Relaxed point defects in MgCO3 (R-3c)

Each is one defect in a periodic cell, named by the atoms that it adds and removes. Nearby atoms may have rearranged, and its site needn't be the most stable one. Unless it was free, the lattice is the bulk crystal's, which may come from another functional.

Mg in place of one O atom (C22Mg23O65, charge +3, atomic moments summing to 0.3 μB), loosely relaxed in r2SCAN+rVV10:
110
Lattice="-2.3131 -1.3355 9.901 -9.2523 2.6709 -4.9505 2.3131 -9.3482 -4.9505" pbc="T T T"
Mg -6.802 -3.895 -7.426
O -7.7 -5.442 -6.399
O -2.951 -7.799 -6.194
C -2.282 -6.693 -6.186
O -7.935 -2.68 -6.191
O -5.233 -3.804 -6.133
Mg -6.703 -6.659 -5.066
Mg -4.378 -5.216 -4.904
Mg -6.914 -1.346 -4.942
O -6.282 -5.18 -3.779
O -8.594 1.096 -3.758
C -4.587 -8.012 -3.733
O -1.259 -8.03 -3.704
O -3.962 -6.895 -3.686
O 0.681 -6.874 -3.728
O -1.632 -5.132 -3.692
O -8.215 -4.043 -3.742
C -6.932 -4.027 -3.728
C -2.234 -3.99 -3.656
O -6.277 -2.938 -3.681
O -8.597 -1.136 -3.714
O -3.935 -1.129 -3.656
C -9.241 -0.022 -3.741
O -5.875 -0.023 -3.735
C -0.037 -7.874 -3.626
O -3.526 -3.967 -3.618
O 0.708 -9.112 -3.345
Mg -6.887 1.291 -2.54
Mg -2.345 -6.631 -2.405
Mg -4.595 -2.669 -2.431
Mg -6.882 -6.659 -2.282
C 1.281 -9.163 -2.103
O -0.638 -6.452 -1.263
C -6.957 -1.338 -1.255
O -5.672 -1.337 -1.266
O -2.916 -8.247 -1.223
O -5.224 -6.472 -1.192
C -9.237 -5.354 -1.222
O -7.944 -5.341 -1.221
C -4.603 -5.34 -1.199
O -3.318 -5.328 -1.196
C 0.028 -5.336 -1.248
O -5.27 -4.24 -1.23
O -0.61 -4.225 -1.237
O -7.613 -2.444 -1.234
O -2.92 -2.443 -1.216
C -2.264 -1.341 -1.194
O -0.974 -1.341 -1.228
O -7.601 -0.206 -1.249
O -2.887 -0.207 -1.124
Mg -4.657 -0.025 -0.07
Mg -4.59 -8.035 0.038
Mg -6.933 -4.013 -0.01
Mg -2.286 -4.025 -0.013
Mg -0.189 -7.924 0.068
Mg -9.176 -0.267 0.057
O 0.8 -9.558 1.017
O -8.224 1.351 1.13
O -6.293 -7.816 1.23
O -1.665 -5.579 1.239
O -8.585 -3.823 1.202
O -5.945 -2.712 1.227
C -4.668 -2.681 1.205
O -1.282 -2.697 1.198
O -4.055 -1.537 1.169
O -6.292 0.22 1.242
O -1.71 -7.805 1.314
O -8.247 -6.733 1.296
C -6.945 -6.707 1.263
O -3.623 -6.664 1.262
C -2.341 -6.674 1.279
O -6.329 -5.58 1.256
O -3.963 -3.758 1.264
C -9.221 -2.709 1.258
O -8.551 -1.609 1.324
Mg -2.551 -1.675 2.414
Mg -2.295 -9.371 2.523
Mg -0.003 -5.36 2.463
Mg -4.638 -5.335 2.466
Mg -6.893 -1.373 2.516
O -0.807 -0.963 3.312
O -0.602 -9.16 3.733
O -5.213 -6.898 3.692
O -0.636 -6.921 3.719
O -2.947 -5.169 3.695
C -2.315 -4.06 3.746
O -1.026 -4.026 3.707
O -7.56 -2.909 3.736
O -9.837 -1.129 3.711
O -5.233 -1.145 3.725
C -9.183 -0.025 3.689
O -7.901 -0.002 3.692
C -4.603 -0.023 3.717
O -3.307 -0.036 3.702
O -9.84 1.095 3.661
O -3.31 -8.056 3.764
C -6.903 -4.011 3.753
O -5.617 -4.019 3.758
O -2.973 -2.951 3.816
Mg -2.311 -6.646 4.915
Mg -11.426 1.284 4.853
Mg -4.615 -2.688 5.022
O -1.571 -2.44 6.124
C -2.212 -1.332 6.102
O -1.253 -5.351 6.183
O -3.885 -4.228 6.218
C -6.899 -1.352 6.205
O -3.48 -1.284 6.201
O -6.255 -0.237 6.212
Mg -2.255 -4.006 7.448

Mg in place of one O atom (C22Mg23O65, charge +1, atomic moments summing to 0.7 μB), loosely relaxed in r2SCAN+rVV10:
110
Lattice="-2.3131 -1.3355 9.901 -9.2523 2.6709 -4.9505 2.3131 -9.3482 -4.9505" pbc="T T T"
Mg -6.933 -4.04 -7.429
O -3.145 -7.773 -6.28
C -2.442 -6.652 -6.217
O -7.426 -5.637 -6.198
O -3.096 -5.55 -6.16
O -5.275 -3.779 -6.164
O -7.97 -2.707 -6.215
C -6.771 -6.747 -6.122
Mg -4.906 -7.777 -5.334
Mg -6.944 -1.405 -5.038
Mg -4.607 -5.082 -4.747
O -5.866 -0.132 -3.863
O -4.018 -6.839 -3.751
O -8.636 1.119 -3.805
O 0.632 -9.124 -3.705
O -1.298 -7.994 -3.718
C -0.008 -8.005 -3.712
O 0.643 -6.892 -3.721
O -1.677 -5.099 -3.717
O -8.24 -3.993 -3.72
C -6.954 -3.995 -3.685
C -2.273 -3.96 -3.674
O -6.291 -2.888 -3.707
O -8.589 -1.108 -3.736
O -6.307 -5.11 -3.648
O -3.562 -3.912 -3.609
C -4.629 -8.01 -3.276
Mg -6.858 1.235 -2.993
Mg -2.343 -6.657 -2.486
Mg -6.973 -6.691 -2.45
Mg -4.628 -2.625 -2.43
O -0.656 -6.479 -1.252
C -0.009 -5.367 -1.252
O -7.604 -2.374 -1.262
C -6.952 -1.277 -1.263
O -7.612 -0.134 -1.3
O -0.989 -9.365 -1.242
O -2.904 -8.224 -1.215
O -5.314 -6.41 -1.197
O -7.997 -5.327 -1.226
C -4.651 -5.308 -1.217
O -3.361 -5.33 -1.226
O -5.282 -4.181 -1.224
O -0.647 -4.245 -1.237
O -2.974 -2.434 -1.212
O -5.673 -1.256 -1.243
C -2.331 -1.317 -1.225
O -1.044 -1.317 -1.236
O -2.983 -0.2 -1.225
O -9.824 1.524 -1.181
Mg -4.585 -7.989 -0.07
Mg 0.028 -8.028 -0.02
Mg -6.953 -3.978 -0.004
Mg -2.33 -4.013 -0.003
Mg -9.396 -0.09 0.085
Mg -4.597 -0.027 0.08
O -6.246 -7.76 1.17
O -1.664 -7.793 1.245
O -8.212 -6.714 1.25
C -6.929 -6.659 1.215
O -3.608 -6.687 1.244
C -2.316 -6.682 1.235
O -1.678 -5.561 1.222
O -6.317 -5.534 1.247
O -8.617 -3.813 1.23
O -3.982 -3.798 1.242
C -9.254 -2.693 1.239
O -5.906 -2.665 1.221
C -4.616 -2.676 1.244
O -1.293 -2.697 1.243
C -0.012 -2.684 1.197
O -8.603 -1.577 1.235
O -6.291 0.22 1.231
O 0.625 -9.559 1.252
O -3.957 -1.568 1.264
O -8.28 1.322 1.287
Mg -2.345 -9.34 2.462
Mg -4.632 -5.334 2.454
Mg -0.028 -5.34 2.45
Mg -6.909 -1.32 2.458
Mg -2.275 -1.337 2.495
O -0.683 -9.108 3.71
O -3.483 -8.029 3.694
C -0.034 -7.993 3.713
O -0.679 -6.877 3.707
O -2.986 -5.142 3.705
C -6.927 -4 3.7
O -5.64 -4.021 3.717
C -2.327 -4.034 3.704
O -1.037 -4.046 3.711
O -7.564 -2.886 3.669
O -2.949 -2.906 3.708
O -9.897 -1.134 3.689
O -5.25 -1.113 3.727
C -9.261 -0.01 3.708
O -7.974 -0.013 3.735
C -4.593 -0.003 3.721
O -9.915 1.102 3.73
Mg -0.042 -10.657 4.922
Mg -4.587 -2.674 4.937
Mg -2.33 -6.675 4.958
C -6.889 -1.392 6.123
O -1.289 -5.344 6.194
O -3.917 -4.203 6.193
O -6.216 -2.479 6.184
O -1.719 -2.448 6.229
O -3.63 -1.306 6.186
C -2.345 -1.318 6.209
O -6.33 -0.238 6.173
Mg -2.313 -4.006 7.456

Mg in place of one O atom (C22Mg23O65, charge -1, atomic moments summing to 0.4 μB), loosely relaxed in r2SCAN+rVV10:
110
Lattice="-2.3131 -1.3355 9.901 -9.2523 2.6709 -4.9505 2.3131 -9.3482 -4.9505" pbc="T T T"
Mg -6.924 -4.058 -7.405
O -7.553 -5.553 -6.197
O -3.033 -5.6 -6.155
O -8.002 -2.703 -6.23
O -2.867 -7.826 -6.149
C -2.308 -6.675 -6.149
C -6.782 -6.615 -6.063
O -5.262 -3.807 -6.117
Mg -6.943 -1.453 -5.062
Mg -4.641 -5.311 -4.705
C -4.715 -7.961 -4.033
O -8.756 1.093 -3.989
O -5.868 -0.204 -3.867
O -8.61 -1.114 -3.77
O 0.65 -9.12 -3.709
O -1.276 -7.994 -3.692
C 0.004 -8 -3.699
O 0.663 -6.889 -3.713
O -1.68 -5.111 -3.698
O -8.271 -3.971 -3.714
C -6.983 -3.988 -3.675
C -2.306 -3.988 -3.676
O -6.319 -2.881 -3.717
O -3.885 -1.146 -3.682
O -6.347 -5.096 -3.609
O -3.592 -3.95 -3.638
Mg -6.906 1.373 -3.613
O -4.087 -6.778 -3.497
Mg -6.886 -6.721 -2.464
Mg -2.426 -6.72 -2.499
Mg -9.26 -2.64 -2.452
Mg -4.652 -2.648 -2.441
C -0.043 -5.364 -1.255
O -7.574 -2.53 -1.261
O -1.066 -1.328 -1.26
O -2.886 -8.241 -1.157
O -0.695 -6.468 -1.246
O -7.98 -5.347 -1.223
C -4.641 -5.297 -1.176
O -3.352 -5.328 -1.177
O -5.264 -4.166 -1.207
O -0.669 -4.233 -1.232
O -2.992 -2.447 -1.21
C -6.974 -1.383 -1.235
O -5.685 -1.319 -1.244
C -2.354 -1.327 -1.225
O -7.698 -0.331 -1.233
O -2.995 -0.211 -1.2
O -9.778 1.58 -1.167
O -5.316 -6.381 -1.116
Mg -7.226 1.582 -1.102
Mg -4.527 -7.941 -0.086
Mg 0.033 -8.025 -0.016
Mg -6.939 -3.964 0.018
Mg -2.359 -4.021 0.017
Mg -4.685 -0.021 0.119
Mg -9.273 0.053 0.178
O -6.151 -7.6 1.051
C -0.073 -2.717 1.138
O -8.18 -6.687 1.2
C -6.901 -6.563 1.178
O -8.632 -3.83 1.244
C -9.259 -2.703 1.249
O -8.603 -1.601 1.24
O 0.608 -9.556 1.283
O -1.653 -7.788 1.264
O -3.585 -6.675 1.27
C -2.294 -6.672 1.265
O -1.657 -5.553 1.258
O -6.333 -5.423 1.314
O -3.987 -3.804 1.283
O -1.349 -2.752 1.275
C -4.609 -2.671 1.283
O -5.897 -2.647 1.26
O -3.936 -1.573 1.296
O -6.23 0.253 1.307
O -8.319 1.206 1.516
Mg -6.915 -1.202 2.426
Mg -2.366 -9.33 2.49
Mg -4.624 -5.352 2.516
Mg -2.219 -1.319 2.536
O -9.884 -1.15 3.633
O -0.682 -9.098 3.696
C -0.012 -7.99 3.711
O -3.33 -7.937 3.717
O -0.649 -6.871 3.722
O -2.953 -5.114 3.739
C -6.919 -4.027 3.729
C -2.3 -3.999 3.746
O -7.558 -2.911 3.669
O -2.941 -2.88 3.738
C -9.267 -0.014 3.704
O -3.299 -0.036 3.731
O -5.629 -4.033 3.751
O -1.015 -4 3.767
O -5.253 -1.125 3.759
C -4.589 -0.022 3.755
O -9.94 1.084 3.757
O -7.991 -0.015 3.875
Mg -0.097 -10.622 4.884
Mg -2.312 -6.666 4.979
Mg -4.588 -2.683 4.951
C -6.9 -1.414 6.141
O -1.298 -5.35 6.207
O -3.955 -4.218 6.202
O -1.747 -2.447 6.235
O -3.652 -1.299 6.205
C -2.359 -1.311 6.226
O -6.372 -0.243 6.189
Mg -2.335 -4.011 7.433

C in place of one O atom (C23Mg22O65, charge +2), loosely relaxed in r2SCAN+rVV10:
110
Lattice="-2.3131 -1.3355 9.901 -9.2523 2.6709 -4.9505 2.3131 -9.3482 -4.9505" pbc="T T T"
Mg -6.969 -4.011 -7.442
O -3.013 -7.79 -6.207
C -2.311 -6.7 -6.235
O -7.729 -5.511 -6.156
O -5.272 -3.812 -6.212
O -7.96 -2.686 -6.179
C -7.183 -6.597 -5.748
Mg -4.339 -5.15 -4.994
Mg -6.941 -1.373 -5.005
C -6.083 -6.441 -4.838
O -5.871 -7.647 -4.078
C -4.496 -7.849 -3.816
O -6.288 -5.367 -3.758
C -6.973 -4.121 -3.789
O -6.248 -3.101 -3.767
O -5.882 -0.095 -3.807
O 0.628 -9.134 -3.718
O -1.308 -8.017 -3.714
C -0.016 -8.018 -3.716
O 0.626 -6.9 -3.713
O -3.82 -6.803 -3.732
O -1.638 -5.1 -3.708
O -8.223 -4.138 -3.727
C -2.249 -3.967 -3.683
O -3.545 -3.948 -3.658
O -8.581 -1.172 -3.724
O -3.939 -1.173 -3.733
C -9.227 -0.05 -3.711
O -8.577 1.066 -3.695
Mg -6.841 1.196 -2.64
Mg -2.235 -6.658 -2.43
Mg -4.584 -2.679 -2.43
Mg -7.066 -6.686 -2.223
O -2.947 -8.249 -1.266
O -5.269 -6.501 -1.282
C -4.636 -5.369 -1.266
O -5.308 -4.267 -1.29
O -7.577 -2.448 -1.287
C -6.939 -1.331 -1.273
O -5.649 -1.321 -1.266
O -7.583 -0.205 -1.271
O -2.95 -0.24 -1.262
O -0.656 -6.448 -1.199
O -3.352 -5.356 -1.24
C 0.002 -5.338 -1.222
O -0.635 -4.223 -1.235
O -2.939 -2.469 -1.221
C -2.294 -1.353 -1.236
O -1.008 -1.344 -1.225
O -9.831 1.59 -1.218
O -7.991 -5.315 -1.146
Mg -9.286 -0.088 -0.079
Mg -4.606 -8.035 -0.019
Mg -0.154 -8.024 0.006
Mg -6.937 -3.991 0.02
Mg -2.31 -4.02 0.002
Mg -4.58 -0.007 -0.041
Mg -0.025 -0.033 0.066
O -6.276 -7.834 1.239
O -3.621 -6.683 1.216
C -2.336 -6.693 1.244
O -6.308 -5.598 1.215
O -1.673 -5.588 1.241
O -8.604 -3.782 1.239
O -3.995 -3.769 1.207
C -9.249 -2.667 1.225
O -1.261 -2.709 1.243
O -5.926 -2.643 1.219
C -4.633 -2.65 1.217
O -8.594 -1.546 1.205
O -3.989 -1.534 1.221
O -6.429 0.318 1.227
O 0.655 -9.552 1.299
O -1.703 -7.818 1.265
C -6.934 -6.72 1.275
O -8.222 -6.757 1.372
Mg -4.611 -5.326 2.414
Mg -2.294 -1.341 2.438
Mg -2.302 -9.388 2.476
Mg -0.025 -5.361 2.481
Mg -6.96 -1.358 2.477
O -5.235 -6.898 3.622
O -7.979 0.039 3.622
O -3.347 -8.073 3.704
O -0.681 -6.902 3.709
O -2.978 -5.122 3.696
C -6.937 -4.025 3.687
O -5.649 -4.042 3.698
C -2.322 -4.017 3.688
O -1.029 -4.036 3.678
O -7.582 -2.914 3.698
O -2.937 -2.885 3.694
O -9.875 -1.145 3.704
O -5.288 -1.137 3.684
C -9.264 -0.019 3.708
C -4.632 -0.029 3.688
O -3.341 -0.041 3.708
O -0.645 -9.14 3.751
C -0.035 -8.01 3.76
O -9.939 1.082 3.78
Mg -2.323 -6.675 4.944
Mg -4.594 -2.685 4.924
C -6.9 -1.401 6.138
O -1.282 -5.331 6.18
O -3.914 -4.198 6.195
O -1.599 -2.434 6.197
O -3.567 -1.355 6.183
C -2.284 -1.341 6.209
O -6.291 -0.269 6.163
Mg -2.287 -4.003 7.436

C in place of one O atom (C23Mg22O65, charge +4), loosely relaxed in r2SCAN+rVV10:
110
Lattice="-2.3131 -1.3355 9.901 -9.2523 2.6709 -4.9505 2.3131 -9.3482 -4.9505" pbc="T T T"
O -6.076 -5.502 -8.39
C -6.884 -6.643 -8.05
Mg -6.881 -3.782 -7.268
C -7.328 -6.654 -6.59
O -3.037 -5.588 -6.162
O -2.979 -7.816 -6.139
C -2.349 -6.682 -6.133
O -7.531 -5.52 -6.098
O -5.233 -3.817 -6.106
O -7.969 -2.617 -6.091
Mg -6.85 -1.323 -5.022
Mg -4.515 -5.21 -4.733
O -5.842 -7.938 -3.857
O 1.068 -9.165 -3.791
C -4.556 -7.988 -3.753
O -5.872 -0.055 -3.817
O -0.987 -8.213 -3.735
C 0.223 -7.971 -3.704
O -3.893 -6.877 -3.699
O -6.283 -5.064 -3.709
O -1.633 -5.146 -3.654
C -6.941 -3.951 -3.684
O -6.308 -2.832 -3.699
O -3.931 -1.132 -3.698
O -8.564 -0.804 -3.695
O 0.808 -6.877 -3.633
O -8.231 -3.963 -3.645
O -3.536 -3.968 -3.592
C -2.249 -4.006 -3.641
O -8.642 1.554 -3.593
Mg -6.879 -6.64 -2.547
Mg -6.712 1.08 -2.499
Mg -2.299 -6.654 -2.399
Mg -4.657 -2.669 -2.448
O -1.056 -1.479 -1.322
C -2.348 -1.4 -1.259
O -5.689 -1.301 -1.264
O -0.955 -9.311 -1.209
O -2.904 -8.23 -1.232
O -5.301 -6.478 -1.203
O -0.611 -6.46 -1.208
O -7.996 -5.405 -1.17
C -4.654 -5.364 -1.211
O -3.366 -5.378 -1.22
C -0.011 -5.323 -1.16
O -5.292 -4.244 -1.211
O -3.03 -2.479 -1.204
O -7.617 -2.429 -1.234
C -6.976 -1.319 -1.237
O -7.63 -0.192 -1.246
O -2.912 -0.245 -1.216
O -9.965 1.556 -1.222
O -0.663 -4.216 -1.14
Mg -4.554 -8.02 -0.045
Mg -2.412 -4.07 -0.045
Mg -6.966 -4.001 -0.037
Mg -4.61 -0.058 -0.022
Mg -0.027 -7.976 0.137
Mg -9.25 -0.016 0.074
O -5.933 -2.723 1.216
C -4.653 -2.716 1.229
O -4.016 -1.584 1.223
O -6.24 0.239 1.234
O 0.664 -9.553 1.264
O -6.347 -7.914 1.331
O -1.691 -7.751 1.297
O -3.63 -6.655 1.266
C -2.337 -6.639 1.276
O -6.481 -5.676 1.28
O -1.687 -5.518 1.264
O -8.556 -3.784 1.256
O -3.988 -3.817 1.271
C -9.209 -2.669 1.254
C -0.166 -2.63 1.302
O -1.373 -2.529 1.282
O -8.579 -1.549 1.264
C -6.937 -6.82 1.359
Mg -2.364 -9.327 2.454
Mg -4.59 -5.353 2.548
Mg -6.867 -1.348 2.455
Mg -0.044 -5.407 2.566
Mg -2.6 -1.465 2.615
O -9.754 1.159 3.627
O -0.723 -9.097 3.67
C -0.024 -8.008 3.739
O -2.918 -5.168 3.739
C -6.887 -4.03 3.745
O -5.606 -4.038 3.749
O -1.013 -3.989 3.697
O -7.537 -2.922 3.684
O -5.18 -1.122 3.715
C -9.162 0.007 3.679
O -7.886 -0.034 3.684
C -4.57 0.009 3.733
O -3.381 -8.007 3.791
O -0.644 -6.888 3.789
C -2.301 -4.045 3.752
O -2.98 -2.952 3.802
O -9.885 -1.058 3.763
Mg -2.313 -6.649 4.98
Mg -4.598 -2.697 5.02
C -6.889 -1.366 6.146
O -1.247 -5.362 6.21
O -3.903 -4.247 6.21
O -1.654 -2.439 6.216
O -3.588 -1.313 6.203
C -2.3 -1.32 6.202
O -6.295 -0.226 6.175
Mg -2.264 -4.064 7.401
Mg -2.294 -1.403 9.256

C in place of one O atom (C23Mg22O65, charge -2), loosely relaxed in r2SCAN+rVV10:
110
Lattice="-2.3131 -1.3355 9.901 -9.2523 2.6709 -4.9505 2.3131 -9.3482 -4.9505" pbc="T T T"
Mg -6.945 -4.115 -7.345
O -2.853 -7.812 -6.204
C -7.008 -6.701 -6.163
C -2.231 -6.69 -6.185
O -7.73 -5.512 -6.204
O -5.267 -3.746 -6.161
O -7.978 -2.653 -6.194
C -5.703 -6.85 -6.012
Mg -4.649 -5.407 -4.982
Mg -6.951 -1.336 -4.947
Mg -9.245 2.658 -4.925
O 0.619 -9.133 -3.796
O -8.619 1.073 -3.78
O -1.297 -8.005 -3.714
C -0.003 -8.01 -3.739
O 0.646 -6.898 -3.725
O -1.644 -5.122 -3.7
O -8.244 -3.988 -3.681
C -6.952 -3.99 -3.663
O -3.59 -4.023 -3.717
C -2.302 -4.013 -3.717
O -6.308 -2.861 -3.708
O -8.646 -1.155 -3.747
O -3.973 -1.132 -3.713
O -5.903 -0.015 -3.684
C -4.602 -8.022 -3.628
O -3.957 -6.912 -3.608
O -6.295 -5.081 -3.586
Mg -6.93 -6.673 -2.454
Mg -2.303 -6.682 -2.46
Mg -4.62 -2.708 -2.493
Mg -9.244 -2.662 -2.45
Mg -6.966 1.344 -2.387
O -7.555 -0.364 -1.351
O -1.104 -9.324 -1.262
O -0.654 -4.198 -1.265
O -2.94 -2.473 -1.26
C -6.905 -1.452 -1.259
C -2.303 -1.351 -1.266
O -1.015 -1.34 -1.275
O -2.957 -0.241 -1.267
O -3.032 -8.223 -1.229
O -5.275 -6.451 -1.162
O -0.676 -6.424 -1.223
C -9.242 -5.357 -1.227
O -7.955 -5.363 -1.21
O -3.329 -5.353 -1.217
C -4.62 -5.346 -1.193
C -0.011 -5.32 -1.245
O -5.251 -4.225 -1.191
O -7.543 -2.573 -1.222
O -5.61 -1.431 -1.216
Mg -9.117 0.362 -0.181
Mg -4.648 -8.025 0.036
Mg 0.028 -8.03 -0.027
Mg -2.309 -4.018 -0.008
Mg -4.63 -0.009 -0.021
Mg -6.944 -4.057 0.051
O -6.292 -7.808 1.24
O -1.663 -7.8 1.222
O -8.217 -6.666 1.191
C -2.311 -6.686 1.241
O -1.67 -5.568 1.247
O -3.988 -3.802 1.236
C -9.238 -2.668 1.231
C -4.64 -2.689 1.236
O -1.318 -2.688 1.182
C -0.024 -2.694 1.191
O -8.593 -1.56 1.215
O -4.001 -1.569 1.213
O -6.273 0.202 1.197
O 0.64 -9.549 1.3
C -6.935 -6.694 1.26
O -3.601 -6.687 1.255
O -6.282 -5.573 1.301
O -8.612 -3.801 1.263
O -5.926 -2.696 1.26
O -8.185 1.278 1.501
Mg -2.357 -1.322 2.435
Mg -2.285 -9.364 2.464
Mg -4.614 -5.347 2.515
Mg -6.974 -1.318 2.454
O -0.637 -9.143 3.717
O -3.247 -8.022 3.711
O -5.17 -6.903 3.736
O -0.631 -6.909 3.714
O -2.925 -5.137 3.719
C -6.937 -3.977 3.727
O -5.643 -3.983 3.722
C -2.297 -3.999 3.703
O -1.015 -3.978 3.691
O -7.576 -2.855 3.725
O -2.993 -2.914 3.684
O -9.902 -1.132 3.695
O -5.325 -1.116 3.701
O -0.965 -1.087 3.689
C -9.256 -0.015 3.74
C -4.692 0.011 3.706
O -9.896 1.102 3.74
O -7.971 -0.034 3.792
Mg -4.616 -2.658 4.934
Mg -2.286 -6.675 4.958
O -1.281 -5.339 6.171
O -3.978 -4.226 6.171
O -1.635 -2.433 6.178
C -6.932 -1.347 6.198
O -3.588 -1.336 6.158
C -2.289 -1.33 6.186
O -6.275 -0.235 6.188
Mg -2.282 -3.995 7.379

C in place of one O atom (C23Mg22O65, charge +3, atomic moments summing to 0.7 μB), loosely relaxed in r2SCAN+rVV10:
110
Lattice="-2.3131 -1.3355 9.901 -9.2523 2.6709 -4.9505 2.3131 -9.3482 -4.9505" pbc="T T T"
Mg -6.967 -3.992 -7.477
O -3.025 -7.802 -6.222
C -2.325 -6.71 -6.247
O -7.709 -5.517 -6.194
O -5.293 -3.832 -6.199
O -7.953 -2.703 -6.163
C -7.223 -6.615 -5.791
Mg -4.236 -5.019 -4.96
Mg -6.945 -1.35 -5.027
C -6.292 -6.504 -4.68
O -5.925 -7.676 -4.041
O -6.147 -5.376 -3.913
C -4.494 -7.84 -3.83
O -3.867 -6.765 -3.817
C -6.97 -4.062 -3.823
O -6.221 -3.093 -3.762
O -5.868 -0.11 -3.829
O 0.611 -9.133 -3.713
O -1.322 -8.008 -3.722
C -0.029 -8.015 -3.719
O 0.617 -6.899 -3.718
O -1.644 -5.082 -3.709
O -8.188 -4.188 -3.741
O -8.575 -1.186 -3.722
O -3.922 -1.174 -3.728
C -9.223 -0.064 -3.708
O -8.575 1.054 -3.689
O -3.52 -3.899 -3.577
C -2.223 -3.935 -3.646
Mg -6.822 1.169 -2.676
Mg -2.237 -6.648 -2.439
Mg -4.557 -2.641 -2.377
Mg -7.101 -6.708 -2.114
O -2.94 -8.248 -1.285
O -5.269 -6.503 -1.311
C -4.636 -5.368 -1.278
O -5.312 -4.269 -1.304
O -7.582 -2.439 -1.298
C -6.946 -1.322 -1.27
O -5.655 -1.311 -1.256
O -7.595 -0.198 -1.265
O -2.937 -0.239 -1.267
O -0.651 -6.456 -1.203
O -3.354 -5.359 -1.242
C 0.008 -5.345 -1.22
O -0.625 -4.23 -1.238
O -2.918 -2.465 -1.194
C -2.276 -1.348 -1.227
O -0.991 -1.338 -1.22
O -9.835 1.568 -1.239
O -7.999 -5.286 -1.139
Mg -9.298 -0.135 -0.08
Mg -4.562 -0.005 -0.058
Mg -4.595 -8.037 -0.022
Mg -0.19 -8.034 -0.01
Mg -6.935 -3.981 0.024
Mg -2.304 -4.027 0.005
Mg -0.035 -0.039 0.087
O -6.27 -7.839 1.231
O -3.617 -6.682 1.208
C -2.334 -6.693 1.243
O -6.311 -5.601 1.21
O -1.667 -5.591 1.24
O -8.602 -3.785 1.233
O -3.998 -3.769 1.203
C -9.246 -2.67 1.226
C -4.639 -2.652 1.215
O -1.256 -2.722 1.245
O -5.931 -2.65 1.229
O -8.587 -1.551 1.205
O -4.004 -1.532 1.211
O -6.427 0.343 1.229
O 0.683 -9.528 1.317
O -1.703 -7.821 1.267
C -6.931 -6.727 1.274
O -8.219 -6.769 1.385
Mg -4.614 -5.332 2.398
Mg -2.326 -1.363 2.408
Mg -2.298 -9.385 2.479
Mg -0.048 -5.348 2.502
Mg -6.963 -1.37 2.485
O -5.263 -6.913 3.606
O -7.978 0.043 3.616
O -3.363 -8.069 3.699
O -0.698 -6.897 3.706
O -3 -5.125 3.694
O -5.66 -4.081 3.732
C -6.947 -4.042 3.694
C -2.342 -4.023 3.688
O -1.05 -4.043 3.681
O -7.583 -2.931 3.69
O -2.949 -2.887 3.692
O -9.863 -1.157 3.694
O -5.288 -1.138 3.68
C -9.259 -0.028 3.717
C -4.631 -0.032 3.675
O -3.337 -0.049 3.694
O -0.637 -9.136 3.759
C -0.044 -7.999 3.766
O -9.948 1.06 3.824
Mg -2.333 -6.671 4.943
Mg -4.588 -2.676 4.93
C -6.886 -1.405 6.129
O -1.278 -5.331 6.185
O -3.879 -4.177 6.208
O -1.574 -2.415 6.201
O -3.539 -1.334 6.182
C -2.261 -1.327 6.217
O -6.282 -0.271 6.156
Mg -2.269 -3.996 7.446
